Relaxed structures from a DFT study of these cases:
- an inhibitor layer of pinacolborane (bound by HBpin + H* → BC6H12O2* + H2) on amorphous Al2O3 with 7.2 OH per nm²
- a full inhibitor layer of pinacolborane (bound by HBpin + H* → BC6H12O2* + H2) on amorphous Al2O3 with 7.2 OH per nm²

They can include metastable forms and reference structures, such as a clean host or a free molecule. Learned potentials proposed many of the starting structures, and made any amorphous part.

A slab (Al36B2C12H36O65), relaxed in r2SCAN+rVV10 with the first 52 atoms held:
151
Lattice="10.3634 0 0 -0.0736 10.699 0 0 0 30" pbc="T T F"
H 0.559 4.656 6
H 9.607 0.713 6.199
H 5.632 10.403 6.731
O 0.467 5.129 6.829
O 9.748 10.666 6.761
H 9.216 6.821 7.071
O 5.081 10.394 7.52
H 5.85 3.325 7.611
H 1.074 0.032 7.696
O 8.667 6.339 7.703
O 9.895 2.857 7.856
O 7.309 9.059 7.923
O 7.394 1.112 8.008
O 5.21 2.731 8.013
O 2.407 3.369 8.13
Al 9.449 4.684 8.081
Al 1.776 5.05 8.104
O 2.843 6.349 8.106
Al 8.641 10.293 8.097
O 1.708 0.529 8.281
Al 1.059 2.227 8.485
Al 5.694 1.061 8.626
O 7.882 4.029 8.639
O 9.609 8.793 8.656
Al 8.473 2.212 8.85
Al 5.698 9.097 8.78
Al 8.071 7.672 8.858
O 3.776 9.044 9.201
Al 3.864 3.176 9.336
O 0.419 4.942 9.326
O 9.387 0.712 9.424
Al 3.141 7.388 9.432
O 4.031 1.361 9.509
O 6.329 7.542 9.528
Al 2.936 10.63 9.5
O 5.972 10.427 9.972
Al 6.879 4.149 10.114
O 0.801 2.328 10.245
O 5.134 4.168 10.174
Al 10.305 8.272 10.16
O 1.593 7.613 10.329
O 9.011 7.104 10.36
O 7.605 2.534 10.503
O 2.728 4.054 10.619
Al 0.226 0.58 10.739
O 4.096 6.629 10.674
Al 0.954 4.024 10.781
O 1.936 10.629 10.955
O 7.274 5.504 11.122
Al 5.875 6.843 11.183
O 9.971 9.604 11.252
Al 4.009 4.947 11.604
Al 5.889 10.126 11.647
Al 8.893 5.93 11.7
O 10.05 4.539 11.947
Al 8.025 1.813 12.084
Al 1.993 7.267 12.085
O 9.75 1.32 12.218
O 6.37 8.447 12.191
O 4.391 10.526 12.52
O 6.902 0.553 12.569
O 2.475 5.647 12.568
O 5.233 5.97 12.621
O 4.52 3.56 12.745
O 0.268 7.412 12.656
Al 2.549 10.389 12.687
Al 10.092 9.115 12.893
O 2.727 8.536 13.076
O 7.66 3.127 13.18
O 2.316 1.408 13.338
O 8.606 5.907 13.512
O 0.872 10.213 13.542
Al 0.395 1.193 13.725
Al 3.502 2.583 13.812
Al 6.021 3.336 13.751
Al 9.648 4.331 13.803
Al 7.064 8.494 13.87
O 8.815 8.594 13.945
Al 5.339 0.217 14.072
O 0.303 2.905 14.321
Al 2.26 5.35 14.312
Al 5.124 6.138 14.327
Al 9.964 7.02 14.442
O 5.087 1.914 14.468
O 0.535 5.482 14.53
H 1.231 3.241 14.644
O 2.643 3.736 14.786
O 6.489 7.137 14.809
O 6.636 9.984 14.78
O 6.045 4.705 14.899
O 3.487 6.566 14.874
O 3.916 9.934 14.949
O 9.401 0.921 14.958
Al 2.834 8.328 14.954
Al 7.636 5.617 15.101
O 0.991 8.006 15.19
O 8.645 4.116 15.364
Al 8.051 10.626 15.665
Al 9.142 2.495 15.902
O 8.855 6.735 15.934
H 4.008 10.064 15.908
H 0.819 8.044 16.157
H 8.568 7.596 16.313
O 7.578 1.519 16.428
H 4.259 3.604 16.744
O 3.075 8.482 16.739
O 8.504 9.385 16.786
H 2.907 1.788 16.981
O 5.409 0.903 17.228
B 6.492 1.746 17.228
O 10.178 2.467 17.272
H 9.306 9.493 17.304
H 0.199 3.288 17.577
H 10.229 5.705 17.639
H 2.85 0.168 17.701
C 4.266 3.837 17.808
B 2.426 8.066 17.812
C 3.101 1.214 17.888
H 4.734 4.814 17.946
O 1.016 8.026 17.875
H 1.572 5.426 18.035
O 6.399 2.794 18.093
H 3.23 3.902 18.146
C 4.547 1.321 18.333
C 0.605 5.733 18.442
C 5.032 2.797 18.606
H 2.425 1.582 18.663
H 8.915 7.381 18.842
C 0.679 7.153 18.992
O 2.987 7.604 18.985
H 4.549 10.04 19.139
H 0.309 5.025 19.219
C 4.83 0.359 19.476
C 9.707 7.574 19.567
H 5.876 0.411 19.784
H 9.694 8.634 19.817
C 1.912 7.38 19.929
C 5.072 3.179 20.072
H 5.412 4.211 20.168
H 2.525 5.324 20.181
H 1.511 9.499 20.155
H 4.198 0.573 20.339
H 4.072 3.11 20.508
H 9.486 7 20.469
H 5.745 2.538 20.638
C 2.269 6.188 20.792
C 1.784 8.641 20.773
H 2.748 8.848 21.238
H 1.438 5.923 21.449
H 3.132 6.432 21.414
H 1.037 8.525 21.559
